Relaxed structures from a DFT study of Au on S's site in free-standing monolayer 1T-HfS2

They can include metastable forms and reference structures, such as a clean host or a free molecule. Learned potentials proposed many of the starting structures, and made any amorphous part.

A slab (AuHf36S71, charge +2, net moment 1 μB), relaxed in r2SCAN+rVV10:
108
Lattice="21.7999 0 0 -10.8999 18.8793 0 0 0 19" pbc="T T F"
S 1.819 1.047 7.975
S 19.982 1.048 7.969
S 0 4.197 7.968
S 3.711 4.241 8.003
S 18.088 4.241 7.991
S -1.841 7.358 8.05
S 10.9 16.691 8.006
S 5.471 1.062 8.065
S 9.087 1.062 8.108
S 12.704 1.061 8.101
S 16.325 1.061 8.051
S 7.284 4.21 8.115
S 10.896 4.21 8.13
S 14.509 4.211 8.103
S 9.088 7.349 8.149
S 1.84 7.356 8.055
S 5.47 7.354 8.113
S 12.704 7.35 8.145
S 16.325 7.356 8.103
S -3.651 10.494 8.101
S -0.001 10.497 8.08
S 3.648 10.491 8.104
S 7.277 10.483 8.135
S 14.518 10.487 8.133
S -5.461 13.625 8.111
S -1.823 13.636 8.1
S 1.818 13.634 8.098
S 5.456 13.622 8.105
S 9.084 13.611 8.117
S 12.713 13.613 8.12
S -7.269 16.756 8.068
S -3.632 16.78 8.091
S -0.004 16.785 8.1
S 3.626 16.778 8.081
S 7.267 16.754 8.057
S 10.897 10.482 8.152
Hf 1.908 3.203 9.29
Hf 19.886 3.203 9.285
Hf 10.899 18.772 9.292
Hf 18.16 -0.001 9.437
Hf -0.001 6.301 9.436
Hf 3.637 -0.002 9.451
Hf 10.898 -0.001 9.541
Hf 5.481 3.144 9.53
Hf 16.313 3.145 9.513
Hf -3.65 6.327 9.513
Hf 3.646 6.326 9.525
Hf -1.816 9.447 9.509
Hf 1.811 9.447 9.511
Hf -3.634 12.589 9.543
Hf -0.002 12.59 9.532
Hf 3.63 12.588 9.541
Hf -9.066 15.706 9.534
Hf -5.445 15.734 9.524
Hf -1.816 15.732 9.537
Hf 1.813 15.732 9.532
Hf 5.441 15.734 9.514
Hf 9.062 15.708 9.528
Hf -3.631 18.874 9.522
Hf 3.628 18.874 9.51
Hf 9.089 3.148 9.561
Hf 12.705 3.148 9.554
Hf 7.272 6.298 9.574
Hf 10.898 6.296 9.591
Hf 14.524 6.299 9.565
Hf 5.453 9.448 9.561
Hf 9.083 9.44 9.596
Hf 12.712 9.44 9.593
Hf 16.342 9.449 9.555
Hf -7.265 12.58 9.567
Hf 7.261 12.58 9.563
Hf 10.897 12.579 9.579
S 3.562 2.115 10.871
S 18.231 2.115 10.858
S -1.799 5.181 10.858
S 1.79 5.181 10.864
S -0.003 8.355 10.923
S -9.134 17.886 10.873
S -5.483 17.851 10.937
S 5.48 17.852 10.924
S 9.125 17.886 10.866
Au -0.002 2.1 11.032
S 7.247 2.091 10.978
S 10.901 2.091 10.993
S 14.552 2.09 10.965
S 5.425 5.234 10.971
S 9.075 5.237 11.014
S 12.724 5.236 11.008
S 16.37 5.233 10.958
S -3.618 8.379 10.965
S 3.612 8.381 10.972
S 7.252 8.39 11.016
S 10.899 8.39 11.032
S 14.544 8.388 11.009
S -5.443 11.539 10.996
S -1.813 11.526 10.966
S 1.81 11.528 10.966
S 5.439 11.543 10.996
S 9.075 11.549 11.018
S 12.719 11.547 11.019
S -7.27 14.705 10.982
S -3.64 14.692 10.974
S -0.001 14.684 10.972
S 3.638 14.694 10.967
S 7.264 14.707 10.975
S 10.896 14.711 10.975
S -1.827 17.833 10.972
S 1.827 17.833 10.966

A slab (AuHf36S71, charge +1), relaxed in r2SCAN+rVV10:
108
Lattice="21.7999 0 0 -10.8999 18.8793 0 0 0 19" pbc="T T F"
S 1.82 1.047 7.966
S 19.981 1.048 7.966
S 0.001 4.198 7.965
S 3.717 4.243 7.997
S 18.085 4.244 7.995
S 10.901 16.686 8
S 5.472 1.065 8.059
S 9.09 1.064 8.104
S 12.709 1.064 8.103
S 16.329 1.065 8.056
S 7.287 4.211 8.116
S 10.9 4.211 8.135
S 14.514 4.212 8.114
S -1.841 7.354 8.055
S 1.842 7.354 8.055
S 5.474 7.352 8.115
S 16.327 7.352 8.114
S -3.65 10.489 8.103
S 0 10.494 8.078
S 3.651 10.488 8.102
S 7.28 10.482 8.135
S 14.521 10.483 8.136
S -5.459 13.622 8.105
S -1.82 13.634 8.094
S 1.821 13.634 8.093
S 5.46 13.622 8.103
S 9.088 13.611 8.117
S 12.714 13.612 8.118
S -7.269 16.755 8.06
S -3.63 16.78 8.082
S 0 16.786 8.094
S 3.63 16.78 8.079
S 7.271 16.755 8.057
S 9.092 7.348 8.153
S 12.709 7.348 8.153
S 10.9 10.481 8.154
Hf 1.915 3.205 9.278
Hf 19.884 3.205 9.28
Hf 10.902 18.768 9.281
Hf 0.002 6.304 9.437
Hf -7.257 18.875 9.442
Hf 7.26 18.876 9.438
Hf 5.486 3.142 9.528
Hf 16.312 3.144 9.524
Hf -3.648 6.328 9.524
Hf 3.65 6.328 9.527
Hf -1.813 9.449 9.509
Hf 1.814 9.449 9.508
Hf -3.63 12.588 9.537
Hf 0.001 12.59 9.526
Hf 3.631 12.589 9.535
Hf -9.062 15.704 9.529
Hf -5.44 15.732 9.513
Hf -1.813 15.731 9.527
Hf 1.814 15.732 9.526
Hf 5.442 15.733 9.511
Hf 9.063 15.705 9.529
Hf -3.626 18.872 9.513
Hf 0.001 18.877 9.536
Hf 3.629 18.873 9.511
Hf 9.093 3.148 9.561
Hf 12.707 3.148 9.56
Hf 7.276 6.298 9.579
Hf 10.9 6.297 9.596
Hf 14.525 6.299 9.578
Hf -5.455 9.449 9.56
Hf 5.456 9.449 9.56
Hf 9.086 9.439 9.597
Hf 12.714 9.439 9.597
Hf -7.262 12.579 9.563
Hf 7.263 12.579 9.561
Hf 10.9 12.577 9.58
S 3.56 2.113 10.863
S 18.24 2.113 10.861
S -1.792 5.175 10.86
S 1.792 5.175 10.86
S 0.001 8.354 10.922
S -5.481 17.85 10.927
S -9.132 17.889 10.864
S 5.482 17.85 10.924
S 9.132 17.888 10.862
Au 0.002 2.098 11.014
S 7.248 2.087 10.973
S 10.901 2.087 10.993
S 14.553 2.086 10.971
S 5.425 5.232 10.969
S 9.077 5.234 11.016
S 12.725 5.234 11.015
S 16.376 5.231 10.967
S -3.612 8.381 10.971
S 3.613 8.381 10.971
S 7.253 8.391 11.016
S 10.9 8.391 11.035
S 14.548 8.391 11.015
S -5.439 11.543 10.993
S -1.81 11.528 10.961
S 1.812 11.529 10.961
S 5.44 11.544 10.992
S 12.723 11.549 11.017
S 9.077 11.55 11.017
S -7.265 14.707 10.975
S -3.637 14.693 10.964
S 0.001 14.684 10.964
S 3.639 14.694 10.962
S 7.266 14.707 10.973
S 10.9 14.713 10.972
S -1.826 17.831 10.963
S 1.828 17.831 10.962

A slab (AuHf36S71, net moment 1 μB), relaxed in r2SCAN+rVV10:
108
Lattice="21.7999 0 0 -10.8999 18.8793 0 0 0 19" pbc="T T F"
S 1.82 1.047 7.974
S 19.978 1.048 7.976
S -0.002 4.2 7.976
S 3.711 4.242 7.986
S 18.087 4.242 7.988
S 10.899 16.692 7.985
S 5.47 1.062 8.055
S 9.089 1.06 8.099
S 12.708 1.06 8.099
S 16.327 1.062 8.056
S 7.284 4.209 8.104
S 10.899 4.208 8.115
S 14.514 4.209 8.105
S 9.089 7.346 8.136
S 12.709 7.346 8.136
S -1.84 7.354 8.057
S 1.836 7.354 8.056
S 5.469 7.352 8.104
S 16.328 7.352 8.105
S -3.648 10.49 8.099
S -0.001 10.494 8.072
S 3.645 10.49 8.098
S 7.276 10.483 8.114
S 10.899 10.481 8.135
S 14.522 10.483 8.114
S -5.457 13.624 8.099
S -1.821 13.634 8.093
S 1.818 13.634 8.093
S 5.455 13.624 8.098
S 9.084 13.613 8.104
S 12.713 13.613 8.104
S -7.268 16.758 8.055
S -3.63 16.78 8.072
S -0.001 16.785 8.093
S 3.628 16.78 8.072
S 7.266 16.758 8.055
Hf 1.919 3.207 9.289
Hf 19.878 3.207 9.292
Hf 10.9 18.761 9.289
Hf -0.001 6.303 9.442
Hf -7.26 18.875 9.441
Hf 7.258 18.876 9.442
Hf 5.487 3.142 9.52
Hf 16.308 3.144 9.522
Hf -3.651 6.33 9.523
Hf 3.649 6.329 9.522
Hf -1.814 9.449 9.512
Hf 1.812 9.448 9.511
Hf -3.631 12.589 9.534
Hf -0.001 12.591 9.528
Hf 3.629 12.589 9.533
Hf 7.261 12.578 9.55
Hf -9.062 15.701 9.519
Hf -5.442 15.732 9.511
Hf -1.814 15.731 9.527
Hf 1.813 15.731 9.527
Hf 5.44 15.733 9.51
Hf 9.06 15.703 9.52
Hf -3.628 18.872 9.511
Hf -0.001 18.876 9.534
Hf 3.627 18.872 9.512
Hf 9.092 3.148 9.551
Hf 12.704 3.148 9.552
Hf 7.275 6.299 9.565
Hf 10.899 6.298 9.58
Hf 14.523 6.3 9.566
Hf -5.458 9.45 9.551
Hf 5.455 9.45 9.551
Hf 9.085 9.438 9.58
Hf 12.712 9.439 9.579
Hf -7.263 12.578 9.551
Hf 10.898 12.577 9.564
S 3.566 2.114 10.866
S 18.232 2.113 10.868
S -1.798 5.18 10.868
S 1.795 5.179 10.867
S -0.001 8.355 10.928
S -5.483 17.849 10.926
S 5.48 17.849 10.927
S -9.131 17.881 10.866
S 9.129 17.881 10.866
Au 0 2.097 11.016
S 7.247 2.089 10.975
S 10.899 2.089 10.987
S 14.549 2.089 10.977
S 5.43 5.234 10.961
S 9.076 5.236 11.003
S 12.721 5.236 11.003
S 16.367 5.234 10.963
S -3.618 8.381 10.977
S 3.615 8.381 10.976
S 7.255 8.391 11.003
S 10.899 8.392 11.026
S 14.543 8.391 11.003
S -5.443 11.543 10.987
S -1.814 11.53 10.963
S 1.812 11.53 10.963
S 5.441 11.543 10.986
S 9.077 11.548 11.002
S 12.72 11.548 11.002
S -7.269 14.705 10.975
S -3.64 14.692 10.963
S -0.001 14.685 10.974
S 3.638 14.692 10.963
S 7.266 14.705 10.975
S 10.899 14.707 10.961
S -1.827 17.832 10.963
S 1.824 17.832 10.963

A slab (AuHf36S71, charge +1), relaxed in HSE06:
108
Lattice="21.8967 0 0 -10.9484 18.9631 0 0 0 19" pbc="T T F"
S 1.826 1.054 7.956
S 5.497 1.068 8.042
S 16.401 1.068 8.044
S 20.071 1.054 7.958
S 0 4.214 7.96
S 3.733 4.262 7.981
S 18.166 4.261 7.983
S -1.847 7.385 8.046
S 1.849 7.386 8.046
S -7.299 16.83 8.041
S 7.301 16.83 8.043
S 10.949 16.759 7.978
S 9.132 1.066 8.088
S 12.767 1.066 8.089
S 7.319 4.228 8.097
S 10.95 4.227 8.115
S 14.579 4.228 8.098
S 5.497 7.384 8.097
S 9.132 7.378 8.131
S 12.767 7.378 8.131
S 16.402 7.383 8.098
S -3.663 10.534 8.09
S 0.001 10.539 8.07
S 3.665 10.534 8.09
S 7.311 10.528 8.115
S 10.949 10.525 8.13
S 14.588 10.527 8.115
S -5.48 13.682 8.088
S -1.826 13.693 8.083
S 1.828 13.693 8.083
S 5.482 13.682 8.089
S 9.126 13.671 8.095
S 12.772 13.671 8.095
S -3.644 16.853 8.067
S 0.001 16.859 8.082
S 3.646 16.853 8.068
Hf 1.929 3.222 9.264
Hf 19.968 3.22 9.268
Hf 10.949 18.844 9.261
Hf 0.002 6.33 9.427
Hf -7.29 18.959 9.423
Hf 7.292 18.959 9.424
Hf 5.513 3.156 9.505
Hf 9.135 3.161 9.538
Hf 12.763 3.161 9.539
Hf 16.383 3.157 9.507
Hf -3.665 6.356 9.508
Hf 3.669 6.357 9.508
Hf -5.48 9.49 9.54
Hf -1.821 9.489 9.496
Hf 1.822 9.49 9.496
Hf 5.482 9.49 9.539
Hf -7.294 12.632 9.538
Hf -3.646 12.643 9.519
Hf 0.001 12.645 9.514
Hf 3.648 12.643 9.52
Hf 7.296 12.633 9.538
Hf -9.101 15.77 9.502
Hf -5.465 15.801 9.493
Hf -1.821 15.8 9.512
Hf 1.823 15.8 9.513
Hf 5.466 15.801 9.494
Hf 9.103 15.771 9.504
Hf -3.642 18.955 9.494
Hf 0.001 18.96 9.518
Hf 3.645 18.955 9.495
Hf 7.309 6.326 9.554
Hf 10.949 6.324 9.57
Hf 14.589 6.326 9.556
Hf 9.127 9.479 9.57
Hf 12.771 9.48 9.57
Hf 10.949 12.631 9.552
S 3.58 2.122 10.84
S 18.318 2.121 10.842
S -1.802 5.198 10.843
S 1.804 5.198 10.842
S -9.172 17.963 10.838
S 9.174 17.963 10.839
S 7.281 2.096 10.949
S 14.617 2.096 10.95
S 5.453 5.254 10.944
S 16.446 5.254 10.946
S 0.001 8.391 10.907
S -1.82 11.579 10.944
S 1.821 11.579 10.944
S 0.001 14.749 10.947
S -7.299 14.77 10.947
S -3.655 14.758 10.942
S 3.657 14.757 10.943
S 7.301 14.77 10.948
S 10.95 14.775 10.942
S -5.506 17.928 10.903
S -1.835 17.91 10.942
S 1.836 17.91 10.943
S 5.507 17.928 10.905
Au 0.004 2.101 11.044
S 10.949 2.097 10.969
S 9.118 5.257 10.988
S 12.78 5.257 10.989
S -3.631 8.417 10.951
S 3.633 8.417 10.951
S 7.289 8.427 10.988
S 10.949 8.428 11.005
S 14.61 8.428 10.989
S -5.466 11.593 10.969
S 5.468 11.593 10.969
S 9.12 11.599 10.987
S 12.779 11.599 10.986

A slab (AuHf36S71, net moment 1 μB), relaxed in HSE06:
108
Lattice="21.8967 0 0 -10.9484 18.9631 0 0 0 19" pbc="T T F"
S 1.827 1.052 7.958
S 5.493 1.065 8.029
S 16.405 1.065 8.028
S 20.071 1.053 7.959
S 0 4.215 7.96
S 3.726 4.257 7.961
S 18.173 4.257 7.96
S -1.843 7.384 8.028
S 1.844 7.384 8.028
S 0.001 10.538 8.037
S -7.3 16.834 8.029
S 7.301 16.834 8.028
S 10.949 16.767 7.961
S -3.646 16.854 8.038
S 3.647 16.854 8.038
S 9.13 1.063 8.063
S 12.768 1.063 8.063
S 7.315 4.225 8.07
S 10.949 4.224 8.075
S 14.583 4.225 8.069
S 5.493 7.382 8.069
S 9.129 7.377 8.096
S 12.768 7.377 8.095
S 16.405 7.382 8.069
S -3.66 10.535 8.062
S 3.662 10.535 8.062
S 7.308 10.53 8.075
S 10.949 10.529 8.095
S 14.59 10.53 8.075
S -5.479 13.685 8.063
S -1.827 13.694 8.056
S 1.828 13.694 8.055
S 5.481 13.685 8.063
S 9.127 13.676 8.07
S 12.772 13.676 8.07
S 0.001 16.859 8.056
Hf 1.931 3.222 9.269
Hf 19.966 3.221 9.271
Hf 10.949 18.841 9.268
Hf 0.001 6.329 9.417
Hf -7.291 18.959 9.418
Hf 7.293 18.959 9.416
Hf 5.515 3.156 9.489
Hf 9.135 3.161 9.51
Hf 12.762 3.161 9.509
Hf 16.383 3.157 9.487
Hf 7.309 6.326 9.524
Hf 10.949 6.325 9.534
Hf 14.59 6.326 9.524
Hf -3.666 6.358 9.487
Hf 3.668 6.357 9.487
Hf -5.48 9.491 9.509
Hf -1.821 9.49 9.474
Hf 1.822 9.49 9.474
Hf 5.481 9.491 9.509
Hf 9.128 9.479 9.534
Hf 12.77 9.479 9.534
Hf -7.293 12.632 9.51
Hf -3.646 12.644 9.492
Hf 0.001 12.645 9.487
Hf 3.647 12.644 9.492
Hf 7.295 12.632 9.509
Hf 10.949 12.631 9.524
Hf -9.1 15.769 9.489
Hf -5.464 15.801 9.476
Hf -1.821 15.8 9.487
Hf 1.822 15.8 9.487
Hf 5.466 15.801 9.475
Hf 9.101 15.77 9.489
Hf -3.643 18.955 9.476
Hf 0.001 18.959 9.492
Hf 3.645 18.955 9.475
S 3.587 2.123 10.838
S 18.311 2.122 10.837
S -1.807 5.205 10.837
S 1.808 5.205 10.836
S -9.169 17.956 10.837
S 9.17 17.956 10.837
S 7.285 2.098 10.937
S 10.949 2.098 10.942
S 14.613 2.098 10.936
S 5.458 5.258 10.922
S 16.439 5.258 10.922
S -3.634 8.419 10.935
S 0.001 8.395 10.89
S 3.635 8.419 10.935
S -5.466 11.592 10.941
S -1.821 11.581 10.92
S 1.823 11.581 10.919
S 5.467 11.592 10.941
S 0.001 14.749 10.93
S -7.298 14.766 10.937
S -3.653 14.755 10.92
S 3.654 14.755 10.92
S 7.299 14.766 10.936
S 10.949 14.767 10.923
S -5.502 17.925 10.892
S -1.831 17.91 10.92
S 1.833 17.91 10.92
S 5.503 17.926 10.89
Au 0.002 2.102 11.042
S 9.119 5.259 10.957
S 12.779 5.259 10.956
S 7.29 8.428 10.956
S 10.949 8.428 10.978
S 14.608 8.427 10.956
S 9.12 11.597 10.956
S 12.778 11.596 10.956

A slab (AuHf36S71, charge -1), relaxed in r2SCAN+rVV10:
108
Lattice="21.7999 0 0 -10.8999 18.8793 0 0 0 19" pbc="T T F"
S 1.821 1.044 7.974
S 19.976 1.043 7.974
S 5.469 1.059 8.047
S 16.326 1.058 8.049
S -0.001 4.201 7.972
S 3.707 4.238 7.97
S 18.086 4.239 7.968
S -1.838 7.355 8.046
S 1.835 7.356 8.047
S 10.897 16.694 7.975
S -7.268 16.756 8.049
S 9.089 1.059 8.091
S 12.708 1.058 8.092
S 7.284 4.21 8.096
S 10.898 4.207 8.102
S 14.512 4.209 8.096
S 9.088 7.346 8.132
S 12.707 7.346 8.131
S 5.471 7.352 8.098
S 16.325 7.352 8.095
S -3.648 10.49 8.091
S -0.001 10.494 8.059
S 3.645 10.49 8.095
S 7.275 10.483 8.107
S 10.897 10.481 8.133
S 14.52 10.483 8.103
S -5.457 13.623 8.092
S -1.821 13.633 8.085
S 1.819 13.633 8.088
S 5.454 13.623 8.097
S 9.084 13.611 8.102
S 12.711 13.611 8.099
S -3.631 16.779 8.058
S -0.001 16.784 8.086
S 3.628 16.778 8.062
S 7.264 16.756 8.052
Hf 1.921 3.207 9.294
Hf 19.873 3.208 9.286
Hf 10.9 18.758 9.298
Hf -0.001 6.302 9.433
Hf -7.262 18.875 9.436
Hf 7.258 18.876 9.437
Hf 5.487 3.141 9.511
Hf 9.091 3.147 9.544
Hf 12.703 3.147 9.545
Hf 16.308 3.142 9.513
Hf -3.651 6.329 9.511
Hf 3.649 6.327 9.514
Hf -1.815 9.448 9.505
Hf 1.811 9.447 9.507
Hf 5.454 9.448 9.549
Hf 16.342 9.449 9.544
Hf -3.632 12.588 9.527
Hf -0.001 12.589 9.523
Hf 3.628 12.588 9.533
Hf 14.536 12.577 9.546
Hf -9.062 15.7 9.514
Hf -5.443 15.732 9.507
Hf -1.815 15.73 9.521
Hf 1.812 15.731 9.524
Hf 5.441 15.732 9.511
Hf 9.06 15.703 9.519
Hf -3.629 18.871 9.506
Hf -0.002 18.875 9.528
Hf 3.626 18.872 9.508
Hf 7.273 6.298 9.56
Hf 10.898 6.297 9.576
Hf 14.523 6.298 9.558
Hf 9.085 9.437 9.579
Hf 12.711 9.438 9.576
Hf 7.26 12.578 9.551
Hf 10.897 12.576 9.563
S 3.57 2.112 10.865
S 18.228 2.113 10.865
S -1.8 5.182 10.862
S 1.795 5.182 10.864
S -0.003 8.353 10.922
S -5.483 17.849 10.922
S -9.128 17.878 10.867
S 5.48 17.851 10.925
S 9.126 17.88 10.869
Au -0.011 2.104 11.013
S 7.246 2.089 10.977
S 10.898 2.087 10.982
S 14.55 2.09 10.978
S 5.43 5.234 10.955
S 9.074 5.234 10.999
S 12.722 5.235 10.999
S 16.366 5.234 10.954
S -3.618 8.378 10.976
S 3.614 8.377 10.979
S 7.253 8.388 11.002
S 10.898 8.39 11.032
S 14.543 8.389 10.999
S -5.442 11.542 10.982
S -1.816 11.529 10.958
S 1.811 11.529 10.961
S 5.439 11.542 10.987
S 9.077 11.548 11.003
S 12.72 11.548 11
S -7.27 14.704 10.979
S -3.64 14.69 10.959
S -0.003 14.684 10.976
S 3.635 14.69 10.963
S 7.266 14.705 10.983
S 10.899 14.704 10.96
S -1.827 17.832 10.958
S 1.822 17.832 10.96

A slab (AuHf36S71, charge -2, net moment 1 μB), relaxed in r2SCAN+rVV10:
108
Lattice="21.7999 0 0 -10.8999 18.8793 0 0 0 19" pbc="T T F"
S 1.82 1.048 7.983
S 19.975 1.048 7.983
S -0.002 4.205 7.982
S 3.706 4.242 7.975
S 18.089 4.242 7.979
S 10.898 16.698 7.974
S -7.265 16.762 8.049
S 7.262 16.762 8.049
S 5.47 1.06 8.052
S 9.088 1.059 8.098
S 12.707 1.059 8.095
S 16.325 1.061 8.056
S 7.283 4.211 8.091
S 10.898 4.208 8.101
S 14.513 4.211 8.093
S 9.088 7.348 8.121
S 12.709 7.348 8.126
S -1.838 7.359 8.057
S 1.833 7.358 8.053
S 5.467 7.354 8.096
S 16.328 7.354 8.097
S -3.646 10.494 8.094
S -0.003 10.498 8.071
S 3.641 10.494 8.091
S 7.272 10.487 8.1
S 10.898 10.484 8.119
S 14.523 10.487 8.102
S -5.455 13.627 8.098
S -1.82 13.636 8.093
S 1.815 13.637 8.095
S 5.451 13.628 8.092
S 9.083 13.616 8.095
S 12.713 13.615 8.093
S -3.63 16.782 8.069
S -0.002 16.786 8.089
S 3.625 16.782 8.069
Hf 1.927 3.21 9.301
Hf 19.871 3.211 9.304
Hf 10.899 18.754 9.301
Hf -0.001 6.305 9.447
Hf -7.261 18.876 9.447
Hf 7.257 18.875 9.447
Hf 5.492 3.145 9.516
Hf 9.094 3.149 9.547
Hf 12.702 3.148 9.548
Hf 16.304 3.145 9.519
Hf -3.654 6.333 9.52
Hf 3.65 6.332 9.517
Hf -5.458 9.453 9.549
Hf -1.815 9.451 9.518
Hf 1.812 9.451 9.516
Hf 5.454 9.452 9.546
Hf -7.263 12.578 9.547
Hf -3.631 12.592 9.537
Hf -0.002 12.592 9.535
Hf 3.628 12.591 9.535
Hf 7.26 12.578 9.545
Hf -9.061 15.7 9.515
Hf -5.442 15.733 9.514
Hf -1.815 15.733 9.534
Hf 1.812 15.733 9.534
Hf 5.439 15.732 9.514
Hf 9.058 15.701 9.515
Hf -3.629 18.873 9.515
Hf -0.002 18.876 9.537
Hf 3.626 18.873 9.516
Hf 7.275 6.301 9.558
Hf 10.898 6.3 9.571
Hf 14.521 6.301 9.56
Hf 9.085 9.44 9.569
Hf 12.71 9.44 9.571
Hf 10.898 12.577 9.557
S 3.57 2.116 10.878
S 18.227 2.115 10.878
S -1.801 5.184 10.877
S 1.8 5.184 10.874
S -0.001 8.356 10.94
S -5.482 17.849 10.934
S 5.48 17.849 10.937
S -9.131 17.876 10.876
S 9.128 17.875 10.873
Au 0 2.1 11.016
S 7.249 2.093 10.983
S 10.898 2.092 10.994
S 14.549 2.092 10.984
S 5.434 5.237 10.962
S 9.077 5.238 10.998
S 12.72 5.238 11.002
S 16.363 5.237 10.961
S -3.621 8.379 10.986
S 3.62 8.379 10.982
S 7.256 8.391 11.003
S 10.899 8.392 11.026
S 14.54 8.391 11.005
S -5.446 11.543 10.992
S -1.816 11.53 10.972
S 1.814 11.53 10.974
S 5.444 11.542 10.986
S 9.078 11.547 11
S 12.719 11.547 10.998
S -7.272 14.702 10.982
S -3.642 14.691 10.977
S 0 14.684 10.988
S 3.639 14.69 10.976
S 7.27 14.701 10.981
S 10.899 14.702 10.963
S -1.827 17.835 10.974
S 1.824 17.834 10.971

A slab (AuHf36S71, charge +1), relaxed in rev-vdW-DF2:
108
Lattice="21.7761 0 0 -10.888 18.8586 0 0 0 19" pbc="T T F"
S 1.817 1.046 7.959
S 19.962 1.046 7.959
S 5.467 1.064 8.042
S 16.31 1.064 8.039
S 0.001 4.191 7.957
S 3.717 4.239 7.985
S 18.062 4.24 7.983
S -1.84 7.345 8.038
S 1.842 7.344 8.038
S -7.262 16.734 8.043
S 7.264 16.734 8.04
S 10.89 16.662 7.987
S 9.081 1.063 8.085
S 12.695 1.063 8.083
S 7.28 4.206 8.099
S 10.888 4.206 8.115
S 14.497 4.206 8.097
S 5.469 7.343 8.098
S 9.082 7.339 8.135
S 12.695 7.339 8.135
S 16.308 7.343 8.097
S -3.647 10.476 8.083
S 0.001 10.481 8.057
S 3.648 10.475 8.082
S 7.273 10.469 8.115
S 10.889 10.467 8.136
S 14.504 10.469 8.116
S -5.454 13.605 8.085
S -1.818 13.618 8.073
S 1.819 13.618 8.072
S 5.455 13.605 8.083
S 9.078 13.594 8.1
S 12.7 13.594 8.101
S -3.626 16.761 8.061
S 0 16.767 8.073
S 3.627 16.76 8.058
Hf 1.92 3.204 9.28
Hf 19.856 3.204 9.282
Hf 10.89 18.738 9.282
Hf 0.002 6.296 9.435
Hf -7.248 18.853 9.439
Hf 7.252 18.854 9.435
Hf 5.485 3.137 9.528
Hf 16.29 3.139 9.524
Hf -3.646 6.324 9.524
Hf 3.648 6.324 9.527
Hf -1.81 9.437 9.501
Hf 1.811 9.438 9.5
Hf -3.625 12.574 9.528
Hf 0.001 12.576 9.518
Hf 3.627 12.574 9.527
Hf -9.049 15.682 9.529
Hf -5.433 15.714 9.505
Hf -1.81 15.713 9.52
Hf 1.813 15.713 9.518
Hf 5.435 15.715 9.502
Hf 9.05 15.683 9.529
Hf -3.622 18.849 9.505
Hf 3.625 18.85 9.502
Hf 0.001 18.854 9.527
Hf 9.085 3.143 9.555
Hf 12.691 3.143 9.554
Hf 7.269 6.291 9.575
Hf 10.889 6.29 9.591
Hf 14.508 6.292 9.574
Hf -5.45 9.439 9.554
Hf 5.452 9.439 9.554
Hf 9.077 9.427 9.592
Hf 12.7 9.427 9.592
Hf -7.253 12.562 9.557
Hf 7.255 12.563 9.555
Hf 10.888 12.561 9.577
S 3.563 2.108 10.874
S 18.214 2.108 10.872
S -1.792 5.174 10.871
S 1.792 5.174 10.872
S 0.001 8.347 10.929
S -5.472 17.827 10.934
S 5.474 17.828 10.931
S -9.118 17.864 10.875
S 9.118 17.863 10.873
Au 0.003 2.094 11.031
S 7.243 2.081 10.982
S 10.889 2.082 10.999
S 14.535 2.081 10.979
S 5.422 5.226 10.979
S 9.068 5.226 11.023
S 12.71 5.226 11.022
S 16.355 5.225 10.977
S -3.607 8.374 10.979
S 3.609 8.374 10.98
S 7.246 8.382 11.023
S 10.889 8.381 11.043
S 14.532 8.381 11.023
S -5.432 11.53 10.999
S -1.808 11.515 10.966
S 1.81 11.516 10.966
S 5.433 11.53 10.998
S 9.066 11.535 11.024
S 12.711 11.535 11.024
S -7.253 14.688 10.983
S -3.632 14.676 10.968
S 0.001 14.667 10.969
S 3.635 14.676 10.966
S 7.254 14.689 10.981
S 10.889 14.693 10.981
S -1.823 17.81 10.968
S 1.826 17.81 10.967
